Relaxed surfaces of UTaO5 (Pbcm)

Miller indices refer to the conventional cell with roughly a = 4.0 Å, b = 12.8 Å, c = 7.5 Å. A slab's termination, or an adsorbate's site, needn't be the most stable one. Unless it was free, the lattice is the bulk crystal's, which may come from another functional.

A (011) slab with O2H added as an adsorbate (1 H, 82 O, 16 Ta and 16 U atoms, net moment 1 μB), relaxed in r2SCAN+U with the first 32 atoms held:
115
Lattice="8.1429 0 0 0 14.9282 0 0 0 27.8382" pbc="T T F"
O 0.079 11.88 6.505
O 4.149 11.879 6.505
O 0.067 8.523 6.67
O 4.138 8.522 6.671
O 0.053 0.907 7.229
O 4.124 0.908 7.229
O 2.095 2.875 7.474
O 6.168 2.875 7.473
Ta 0.284 10.298 7.567
O 2.102 10.258 7.618
Ta 4.355 10.298 7.567
O 6.174 10.259 7.617
U 0.025 13.641 7.739
U 4.096 13.641 7.738
O 2.061 13.653 7.757
O 6.132 13.652 7.753
Ta 3.899 2.672 7.854
Ta 7.971 2.671 7.855
O 2.067 6.805 7.919
O 6.139 6.804 7.918
U 0.031 6.959 8.016
U 4.102 6.96 8.017
O 0.065 4.616 8.483
O 4.136 4.617 8.48
O 0.099 8.903 9.144
O 4.171 8.903 9.144
O 0.079 11.729 9.07
O 4.152 11.729 9.071
O 3.953 2.298 9.677
O 8.024 2.297 9.678
O 4.024 14.28 9.858
O 8.093 14.28 9.858
O 4.148 6.547 10.331
O 0.077 6.552 10.328
O 2.083 4.412 10.85
O 6.154 4.406 10.853
U 0.047 4.454 10.854
U 4.119 4.453 10.868
Ta 0.349 8.438 11.037
O 6.228 8.406 11.035
O 1.922 0.918 11.065
Ta 3.724 0.88 11.112
O 5.99 0.931 11.076
Ta 7.794 0.883 11.116
O 2.153 8.399 11.058
Ta 4.425 8.427 11.053
U 0.043 12.334 11.148
U 4.115 12.32 11.149
O 2.079 12.361 11.182
O 6.149 12.363 11.183
O 0.071 10.244 11.758
O 4.145 10.232 11.767
O 3.994 2.463 12.296
O 8.096 2.467 12.28
O 3.985 14.415 12.418
O 8.051 14.432 12.428
O 0.047 7.894 12.923
O 4.183 7.873 12.942
O 0.058 4.991 13.026
O 4.132 4.983 13.037
O 3.974 12.064 13.568
O 8.044 12.085 13.561
O 1.967 9.963 14.133
U 4.006 9.974 14.182
O 6.048 9.972 14.175
U 8.079 9.999 14.158
Ta 0.312 6.519 14.276
O 2.114 6.502 14.306
Ta 4.369 6.476 14.324
O 1.887 13.897 14.284
Ta 3.686 13.864 14.28
O 5.959 13.893 14.301
Ta 7.76 13.88 14.3
U 8.108 2.997 14.43
O 6.1 3.055 14.41
O 6.18 6.445 14.411
O 1.975 2.981 14.506
U 4.04 2.97 14.458
O 3.977 0.831 14.954
O 8.033 0.858 14.974
O 0.034 8.115 15.488
O 4.066 8.094 15.498
O 0.153 5.083 15.709
O 4.075 5.074 15.76
O 3.969 13.474 16.18
O 8.058 13.488 16.18
O 3.942 10.657 16.277
O 8.057 10.697 16.268
O 4.174 2.738 16.636
O 7.982 2.705 16.799
U 4.031 0.482 17.246
U 8.1 0.602 17.249
O 6.149 0.617 17.348
O 1.91 0.722 17.255
O 6.042 8.83 17.545
Ta 7.936 4.837 17.583
U 4.021 8.692 17.619
U 8.086 8.82 17.585
Ta 4.283 4.633 17.683
O 1.988 8.674 17.656
Ta 7.861 12.134 17.743
O 1.963 12.164 17.743
O 6.037 12.197 17.735
Ta 3.782 12.052 17.754
O 4.073 6.525 17.992
O 7.912 6.652 18.001
O 6.084 4.475 18.052
O 3.976 13.954 18.605
O 8.1 13.994 18.579
O 1.112 4.333 18.677
O 3.979 10.525 18.841
O 8.052 10.576 18.83
O 3.634 3.245 18.91
H 2.267 4.514 19.349
O 3.321 4.491 19.599

A (011) slab with O2H added as an adsorbate (1 H, 82 O, 16 Ta and 16 U atoms, net moment 1 μB), relaxed in r2SCAN+U with the first 32 atoms held:
115
Lattice="8.1429 0 0 0 14.9282 0 0 0 27.8382" pbc="T T F"
O 0.079 11.88 6.505
O 4.149 11.879 6.505
O 0.067 8.523 6.67
O 4.138 8.522 6.671
O 0.053 0.907 7.229
O 4.124 0.908 7.229
O 2.095 2.875 7.474
O 6.168 2.875 7.473
Ta 0.284 10.298 7.567
O 2.102 10.258 7.618
Ta 4.355 10.298 7.567
O 6.174 10.259 7.617
U 0.025 13.641 7.739
U 4.096 13.641 7.738
O 2.061 13.653 7.757
O 6.132 13.652 7.753
Ta 3.899 2.672 7.854
Ta 7.971 2.671 7.855
O 2.067 6.805 7.919
O 6.139 6.804 7.918
U 0.031 6.959 8.016
U 4.102 6.96 8.017
O 0.065 4.616 8.483
O 4.136 4.617 8.48
O 0.099 8.903 9.144
O 4.171 8.903 9.144
O 0.079 11.729 9.07
O 4.152 11.729 9.071
O 3.953 2.298 9.677
O 8.024 2.297 9.678
O 4.024 14.28 9.858
O 8.093 14.28 9.858
O 0.081 6.563 10.327
O 4.157 6.559 10.334
O 2.091 4.416 10.842
O 6.154 4.403 10.844
U 4.123 4.448 10.862
U 0.052 4.453 10.855
Ta 0.357 8.445 11.033
Ta 4.426 8.431 11.047
O 6.228 8.429 11.033
O 1.925 0.913 11.073
Ta 3.727 0.881 11.126
O 5.998 0.927 11.09
Ta 7.803 0.893 11.131
O 2.161 8.414 11.056
U 0.045 12.343 11.14
U 4.115 12.339 11.149
O 2.082 12.364 11.18
O 6.148 12.363 11.187
O 4.146 10.242 11.796
O 0.081 10.257 11.773
O 3.99 2.463 12.292
O 8.1 2.468 12.288
O 3.98 14.39 12.415
O 8.058 14.404 12.419
O 0.041 7.926 12.91
O 0.066 5.022 12.983
O 4.138 5.002 13.014
O 4.188 7.916 12.95
O 3.975 12.045 13.606
O 8.056 12.05 13.6
O 2.08 9.932 14.087
Ta 0.326 6.517 14.238
U 4.017 9.973 14.166
O 5.954 9.978 14.168
U 8.09 10.011 14.178
O 2.129 6.519 14.269
Ta 4.379 6.465 14.312
O 1.888 13.892 14.292
Ta 3.691 13.888 14.316
O 5.967 13.88 14.284
Ta 7.766 13.9 14.306
O 6.082 3.061 14.399
O 6.19 6.467 14.38
O 1.982 2.982 14.535
U 4.035 2.963 14.469
U 8.1 2.988 14.482
O 3.983 0.828 14.952
O 8.023 0.845 14.967
O 0.044 8.16 15.42
O 4.063 8.109 15.463
O 0.161 5.129 15.672
O 4.098 5.101 15.751
O 3.937 10.639 16.19
O 8.064 10.68 16.193
O 3.972 13.455 16.186
O 8.044 13.483 16.188
O 4.172 2.778 16.632
O 7.961 2.806 16.72
U 4.027 0.509 17.331
U 8.097 0.529 17.292
O 2 0.687 17.314
O 6.053 0.603 17.416
Ta 7.944 4.788 17.542
O 6.045 8.813 17.495
O 1.971 8.642 17.625
U 4.013 8.677 17.598
U 8.076 8.781 17.578
Ta 4.292 4.624 17.684
O 1.94 12.112 17.675
Ta 3.759 12.079 17.733
O 6.024 12.133 17.68
Ta 7.842 12.13 17.75
O 7.895 6.636 17.936
O 4.059 6.526 17.984
O 6.088 4.485 18.065
O 3.953 13.839 18.643
O 8.073 13.885 18.642
O 1.129 4.35 18.652
O 3.97 10.487 18.774
O 8.047 10.539 18.798
O 3.652 3.234 18.917
H 2.268 4.509 19.325
O 3.327 4.483 19.596

A (011) slab with O2H added as an adsorbate (1 H, 82 O, 16 Ta and 16 U atoms, net moment 1 μB), relaxed in r2SCAN+U with the first 32 atoms held:
115
Lattice="8.1429 0 0 0 14.9282 0 0 0 27.8382" pbc="T T F"
O 0.079 11.88 6.505
O 4.149 11.879 6.505
O 0.067 8.523 6.67
O 4.138 8.522 6.671
O 0.053 0.907 7.229
O 4.124 0.908 7.229
O 2.095 2.875 7.474
O 6.168 2.875 7.473
Ta 0.284 10.298 7.567
O 2.102 10.258 7.618
Ta 4.355 10.298 7.567
O 6.174 10.259 7.617
U 0.025 13.641 7.739
U 4.096 13.641 7.738
O 2.061 13.653 7.757
O 6.132 13.652 7.753
Ta 3.899 2.672 7.854
Ta 7.971 2.671 7.855
O 2.067 6.805 7.919
O 6.139 6.804 7.918
U 0.031 6.959 8.016
U 4.102 6.96 8.017
O 0.065 4.616 8.483
O 4.136 4.617 8.48
O 0.099 8.903 9.144
O 4.171 8.903 9.144
O 0.079 11.729 9.07
O 4.152 11.729 9.071
O 3.953 2.298 9.677
O 8.024 2.297 9.678
O 4.024 14.28 9.858
O 8.093 14.28 9.858
O 0.09 6.554 10.33
O 4.159 6.557 10.324
O 2.093 4.401 10.838
U 4.129 4.444 10.842
O 6.164 4.408 10.836
U 0.057 4.448 10.86
Ta 0.366 8.432 11.046
O 2.169 8.416 11.029
Ta 4.437 8.44 11.018
O 6.239 8.404 11.047
O 1.917 0.922 11.079
Ta 3.721 0.888 11.126
O 5.987 0.921 11.069
Ta 7.79 0.877 11.131
U 4.115 12.348 11.141
U 0.041 12.342 11.157
O 2.077 12.37 11.189
O 6.15 12.37 11.177
O 4.157 10.249 11.75
O 0.077 10.241 11.774
O 4.009 2.451 12.3
O 8.065 2.454 12.308
O 3.976 14.423 12.434
O 8.028 14.414 12.441
O 0.124 7.9 12.941
O 4.136 7.922 12.911
O 0.08 4.984 13.007
O 4.157 4.992 12.974
O 3.994 12.08 13.557
O 8.033 12.074 13.59
O 6.043 9.95 14.139
O 1.999 9.98 14.13
U 4.02 10.002 14.115
Ta 4.427 6.504 14.19
U 8.093 9.998 14.154
Ta 0.352 6.469 14.281
O 2.161 6.452 14.323
O 6.228 6.508 14.251
O 1.882 13.876 14.292
Ta 3.681 13.871 14.304
O 5.951 13.908 14.341
Ta 7.756 13.897 14.349
O 2.007 3.027 14.445
U 4.017 2.943 14.477
O 6.032 2.944 14.507
U 8.093 2.95 14.481
O 3.918 0.811 15.016
O 8.052 0.836 15.005
O 0.062 8.05 15.526
O 4.122 8.051 15.493
O 4.255 5.093 15.623
O 0.089 5.093 15.715
O 8.066 10.591 16.249
O 3.915 13.391 16.2
O 8.041 13.415 16.212
O 3.971 10.583 16.263
O 0.013 2.803 16.676
O 3.932 2.773 16.77
U 3.959 0.471 17.299
O 5.999 0.617 17.305
U 8.033 0.58 17.424
O 1.93 0.643 17.518
Ta 4.144 4.764 17.462
U 4.063 8.736 17.513
Ta 0.342 4.668 17.631
O 6.224 8.649 17.578
O 1.9 8.663 17.639
U 8.133 8.692 17.593
O 6.02 12.044 17.714
Ta 7.838 12.087 17.732
O 1.96 12.057 17.769
Ta 3.775 12.061 17.761
O 2.171 4.597 17.891
O 4.085 6.622 17.98
O 5.783 4.323 18.107
O 8.139 6.465 18.094
H 6.451 2.99 18.713
O 3.992 13.81 18.651
O 7.994 13.82 18.659
O 4.007 10.383 18.784
O 8.065 10.41 18.77
O 7.211 2.431 19.084
O 0.048 3.475 19.192

A (011) slab with O2H added as an adsorbate (1 H, 82 O, 16 Ta and 16 U atoms, net moment 1 μB), relaxed in r2SCAN+U with the first 32 atoms held:
115
Lattice="8.1429 0 0 0 14.9282 0 0 0 27.8382" pbc="T T F"
O 0.079 11.88 6.505
O 4.149 11.879 6.505
O 0.067 8.523 6.67
O 4.138 8.522 6.671
O 0.053 0.907 7.229
O 4.124 0.908 7.229
O 2.095 2.875 7.474
O 6.168 2.875 7.473
Ta 0.284 10.298 7.567
O 2.102 10.258 7.618
Ta 4.355 10.298 7.567
O 6.174 10.259 7.617
U 0.025 13.641 7.739
U 4.096 13.641 7.738
O 2.061 13.653 7.757
O 6.132 13.652 7.753
Ta 3.899 2.672 7.854
Ta 7.971 2.671 7.855
O 2.067 6.805 7.919
O 6.139 6.804 7.918
U 0.031 6.959 8.016
U 4.102 6.96 8.017
O 0.065 4.616 8.483
O 4.136 4.617 8.48
O 0.099 8.903 9.144
O 4.171 8.903 9.144
O 0.079 11.729 9.07
O 4.152 11.729 9.071
O 3.953 2.298 9.677
O 8.024 2.297 9.678
O 4.024 14.28 9.858
O 8.093 14.28 9.858
O 0.088 6.553 10.33
O 4.162 6.559 10.323
O 2.092 4.402 10.835
U 4.129 4.448 10.842
O 6.164 4.406 10.833
U 0.057 4.443 10.854
Ta 0.365 8.428 11.042
O 2.167 8.413 11.028
Ta 4.438 8.447 11.02
O 6.24 8.409 11.047
O 1.917 0.92 11.078
Ta 3.721 0.883 11.12
O 5.988 0.92 11.07
Ta 7.791 0.876 11.136
U 4.115 12.339 11.146
U 0.042 12.344 11.156
O 2.077 12.372 11.19
O 6.149 12.366 11.179
O 0.08 10.242 11.769
O 4.154 10.249 11.755
O 4.01 2.448 12.294
O 8.067 2.449 12.318
O 3.978 14.423 12.435
O 8.028 14.413 12.444
O 0.118 7.903 12.942
O 4.132 7.918 12.904
O 0.08 4.981 12.997
O 4.152 4.984 12.978
O 3.992 12.075 13.568
O 8.038 12.077 13.584
O 6.056 9.949 14.133
O 1.989 9.975 14.142
U 8.093 9.998 14.133
Ta 4.416 6.517 14.194
O 6.218 6.504 14.245
U 4.022 9.997 14.153
Ta 0.346 6.457 14.267
O 2.155 6.451 14.317
O 1.886 13.877 14.297
Ta 3.686 13.872 14.303
O 5.954 13.908 14.342
O 2.027 3.03 14.443
Ta 7.76 13.891 14.355
U 4.022 2.947 14.455
O 6.02 2.939 14.501
U 8.097 2.942 14.493
O 3.919 0.816 15.03
O 8.059 0.83 15.003
O 0.05 8.032 15.535
O 4.127 8.06 15.479
O 4.237 5.079 15.619
O 0.064 5.099 15.701
O 3.928 13.398 16.198
O 8.041 13.397 16.217
O 3.986 10.597 16.263
O 8.068 10.567 16.258
O 0.029 2.805 16.651
O 3.962 2.766 16.846
U 3.974 0.454 17.298
O 6.028 0.605 17.309
U 8.048 0.576 17.429
Ta 4.191 4.724 17.442
O 1.932 0.634 17.512
U -0.001 8.718 17.546
Ta 0.316 4.707 17.621
O 2.147 8.651 17.589
U 4.072 8.693 17.574
O 5.997 8.691 17.592
O 6.035 12.042 17.73
O 2.153 4.635 17.824
O 1.965 12.047 17.761
Ta 3.783 12.046 17.752
Ta 7.851 12.085 17.751
O 5.919 4.387 17.97
O 4.104 6.58 17.992
O 0.01 6.52 18.095
H 6.501 3.007 18.642
O 3.999 13.807 18.647
O 8.014 13.805 18.673
O 4.012 10.404 18.792
O 8.078 10.375 18.775
O 7.23 2.448 19.061
O 0.088 3.474 19.177

A (011) slab (80 O, 16 Ta and 16 U atoms), relaxed in r2SCAN+U with the first 32 atoms held:
112
Lattice="8.1429 0 0 0 14.9282 0 0 0 27.8382" pbc="T T F"
O 0.079 11.88 6.505
O 4.149 11.879 6.505
O 0.067 8.523 6.67
O 4.138 8.522 6.671
O 0.053 0.907 7.229
O 4.124 0.908 7.229
O 2.095 2.875 7.474
O 6.168 2.875 7.473
Ta 0.284 10.298 7.567
O 2.102 10.258 7.618
Ta 4.355 10.298 7.567
O 6.174 10.259 7.617
U 0.025 13.641 7.739
U 4.096 13.641 7.738
O 2.061 13.653 7.757
O 6.132 13.652 7.753
Ta 3.899 2.672 7.854
Ta 7.971 2.671 7.855
O 2.067 6.805 7.919
O 6.139 6.804 7.918
U 0.031 6.959 8.016
U 4.102 6.96 8.017
O 0.065 4.616 8.483
O 4.136 4.617 8.48
O 0.099 8.903 9.144
O 4.171 8.903 9.144
O 0.079 11.729 9.07
O 4.152 11.729 9.071
O 3.953 2.298 9.677
O 8.024 2.297 9.678
O 4.024 14.28 9.858
O 8.093 14.28 9.858
O 0.092 6.552 10.327
O 4.164 6.552 10.327
O 2.089 4.402 10.84
O 6.161 4.402 10.841
U 0.054 4.449 10.854
U 4.125 4.448 10.854
Ta 0.373 8.448 11.023
O 2.175 8.413 11.029
Ta 4.445 8.448 11.024
O 6.246 8.414 11.029
O 1.918 0.922 11.071
Ta 3.721 0.875 11.124
O 5.989 0.922 11.073
Ta 7.793 0.875 11.125
U 0.045 12.332 11.155
U 4.117 12.332 11.155
O 2.08 12.365 11.186
O 6.152 12.364 11.186
O 0.089 10.243 11.761
O 4.16 10.243 11.761
O 3.998 2.43 12.332
O 8.07 2.429 12.333
O 3.973 14.414 12.433
O 8.047 14.414 12.434
O 0.091 7.897 12.904
O 4.162 7.898 12.904
O 0.067 4.953 13.005
O 4.139 4.955 13.004
O 3.978 12.068 13.577
O 8.047 12.068 13.577
O 1.985 9.947 14.149
O 6.057 9.944 14.149
Ta 0.344 6.507 14.212
Ta 4.415 6.508 14.212
U 4.02 9.98 14.181
U 8.092 9.979 14.183
O 2.147 6.461 14.265
O 6.219 6.46 14.266
O 1.89 13.897 14.309
Ta 3.692 13.863 14.314
O 5.962 13.898 14.308
Ta 7.763 13.863 14.314
U 4.012 2.934 14.483
U 8.084 2.934 14.482
O 1.976 2.981 14.496
O 6.049 2.981 14.495
O 3.973 0.831 15.01
O 8.045 0.831 15.012
O 0.043 8.03 15.48
O 4.114 8.031 15.479
O 0.113 5.084 15.66
O 4.183 5.085 15.659
O 3.966 13.408 16.193
O 8.037 13.408 16.194
O 3.986 10.582 16.266
O 8.058 10.581 16.267
O 4.002 2.766 16.855
O 8.074 2.766 16.862
U 4.036 0.423 17.322
U 8.107 0.422 17.322
O 2 0.585 17.425
O 6.07 0.587 17.425
Ta 0.168 4.71 17.483
Ta 4.236 4.711 17.482
O 2.005 8.657 17.582
U 4.041 8.67 17.598
O 6.077 8.658 17.581
U 8.113 8.669 17.599
O 1.963 12.051 17.719
O 6.035 12.05 17.719
Ta 3.782 12.012 17.77
Ta 7.854 12.012 17.77
O 1.973 4.509 17.862
O 6.04 4.509 17.862
O 4.014 6.477 18.107
O 8.085 6.474 18.11
O 4 13.787 18.666
O 8.07 13.787 18.667
O 3.988 10.431 18.832
O 8.059 10.43 18.833
